Relaxed point defects in Hf3Nb3Sn2 (R32)

Each is one defect in a periodic cell, named by the atoms that it adds and removes. Nearby atoms may have rearranged, and its site needn't be the most stable one. Unless it was free, the lattice is the bulk crystal's, which may come from another functional.

One interstitial O atom (Hf6Nb6OSn4, net moment 0.9 μB), relaxed in r2SCAN with the lattice free:
17
Lattice="-3.8517 -6.7092 0.0853 -7.7362 0.0189 0.0853 -3.8051 2.2886 -6.3756" pbc="T T T"
Hf -6.725 -2.634 -6.252
Sn -11.538 -2.097 -5.512
Nb -8.584 -1.513 -4.676
Nb -6.034 0.157 -4.701
Nb -12.524 -4.851 -4.639
Sn -7.759 -4.313 -3.966
Hf -10.516 -0.331 -3.152
Hf -10.614 -3.837 -3.061
Hf -5.962 -2.187 -3.055
O -4.804 -0.518 -3.146
Sn -7.777 0.163 -2.241
Nb -8.626 -5.825 -1.506
Nb -5.905 -4.452 -1.532
Nb -8.78 -2.69 -1.483
Sn -3.922 -2.186 -0.695
Hf -5.863 -6.622 0.045
Hf -6.781 -1.634 0.084
